Relaxed point defects in Ag2AlBO4 (I-4)

Each is one defect in a periodic cell, named by the atoms that it adds and removes. Nearby atoms may have rearranged, and its site needn't be the most stable one. Unless it was free, the lattice is the bulk crystal's, which may come from another functional.

One Ag vacancy (Ag15Al8B8O32, charge +1, atomic moments summing to 1.9 μB), loosely relaxed in r2SCAN:
63
Lattice="-9.6741 0 0 0 -9.6741 0 -4.837 -4.837 7.4273" pbc="T T T"
Al -7.285 -7.257 0.033
Al -2.385 -7.242 0.029
Ag -9.645 -9.634 0.077
Ag -9.677 -4.888 0.118
O -7.809 -8.635 0.995
O -3.008 -8.565 1.033
O -6.668 -5.929 1.025
O -1.877 -5.858 0.98
O -7.813 -3.781 0.98
O -3.001 -3.709 1.03
O -6.682 -1.111 1.009
O -1.866 -1.043 0.966
Ag -4.834 -7.24 1.823
B -2.406 -4.809 1.848
Ag -9.678 -2.408 1.84
Ag -4.845 -2.405 1.83
B -7.263 -9.697 1.85
B -2.443 -9.676 1.864
B -7.227 -4.83 1.871
O -8.357 -10.269 2.69
O -3.538 -10.26 2.695
O -11.067 -9.133 2.732
O -6.206 -9.123 2.733
O -10.975 -4.24 2.678
O -6.12 -4.244 2.68
O -8.263 -5.376 2.755
O -3.452 -5.382 2.754
Ag -2.353 -7.264 3.525
Ag -7.285 -7.249 3.535
Ag -12.068 -12.09 3.727
Ag -7.261 -12.109 3.746
Al -4.85 -9.681 3.729
Al -9.679 -9.647 3.684
Al -9.661 -4.863 3.687
Al -4.819 -4.822 3.729
O -10.217 -10.993 4.721
O -9.088 -8.316 4.68
O -4.264 -8.315 4.685
O -10.268 -6.19 4.686
O -5.419 -6.177 4.702
O -9.14 -3.514 4.72
O -4.26 -3.484 4.74
O -5.415 -11.007 4.75
B -9.674 -7.26 5.536
B -9.674 -12.092 5.574
B -4.833 -12.086 5.599
Ag -12.114 -9.685 5.552
Ag -7.278 -9.659 5.561
B -4.838 -7.255 5.56
Ag -12.074 -4.839 5.564
Ag -7.249 -4.814 5.559
O -10.768 -12.631 6.439
O -13.44 -11.5 6.45
O -8.576 -11.55 6.427
O -10.752 -7.836 6.396
O -5.909 -7.825 6.427
O -13.438 -6.68 6.421
O -8.6 -6.68 6.393
O -5.896 -12.676 6.458
Ag -9.65 -9.682 7.387
Al -12.088 -7.271 7.403
Al -7.262 -7.24 7.404
Ag -9.669 -4.824 7.377

One Ag vacancy (Ag15Al8B8O32, atomic moments summing to 1 μB), loosely relaxed in r2SCAN:
63
Lattice="-9.6741 0 0 0 -9.6741 0 -4.837 -4.837 7.4273" pbc="T T T"
Al -7.287 -7.252 0.025
Al -2.39 -7.238 0.02
Ag -9.658 -9.633 0.085
Ag -9.679 -4.871 0.088
O -7.796 -8.633 0.974
O -3.008 -8.556 1.021
O -6.67 -5.926 1.012
O -1.889 -5.853 0.964
O -7.803 -3.77 0.97
O -2.996 -3.702 1.016
O -6.681 -1.11 1
O -1.883 -1.039 0.959
B -7.258 -9.69 1.834
Ag -4.839 -7.235 1.833
B -2.413 -4.805 1.837
Ag -9.68 -2.408 1.848
Ag -4.842 -2.397 1.834
B -2.44 -9.66 1.854
B -7.231 -4.829 1.857
O -8.355 -10.253 2.677
O -3.533 -10.237 2.691
O -11.056 -9.129 2.713
O -6.197 -9.126 2.716
O -8.279 -5.36 2.728
O -3.466 -5.37 2.734
O -6.126 -4.251 2.673
O -10.985 -4.242 2.674
Ag -2.372 -7.264 3.585
Ag -7.285 -7.243 3.579
Ag -12.078 -12.081 3.721
Al -4.85 -9.669 3.717
Al -9.678 -9.638 3.668
Al -9.664 -4.86 3.671
Al -4.821 -4.815 3.717
Ag -7.261 -2.425 3.72
O -10.208 -10.987 4.703
O -5.409 -10.995 4.737
O -9.099 -8.322 4.682
O -4.277 -8.314 4.692
O -10.256 -6.178 4.68
O -5.405 -6.161 4.702
O -9.145 -3.513 4.709
O -4.27 -3.479 4.726
Ag -12.103 -9.682 5.549
B -9.676 -7.252 5.529
Ag -7.253 -4.805 5.549
B -9.674 -12.086 5.559
B -4.837 -12.078 5.585
Ag -7.277 -9.654 5.557
B -4.84 -7.244 5.558
Ag -12.076 -4.832 5.561
O -5.907 -12.658 6.436
O -10.776 -12.615 6.418
O -8.577 -11.552 6.413
O -13.437 -11.503 6.433
O -10.758 -7.82 6.384
O -5.917 -7.804 6.421
O -13.435 -6.681 6.415
O -8.601 -6.68 6.385
Ag -9.655 -9.677 7.389
Al -12.087 -7.263 7.399
Al -7.268 -7.232 7.4
Ag -9.674 -4.815 7.38
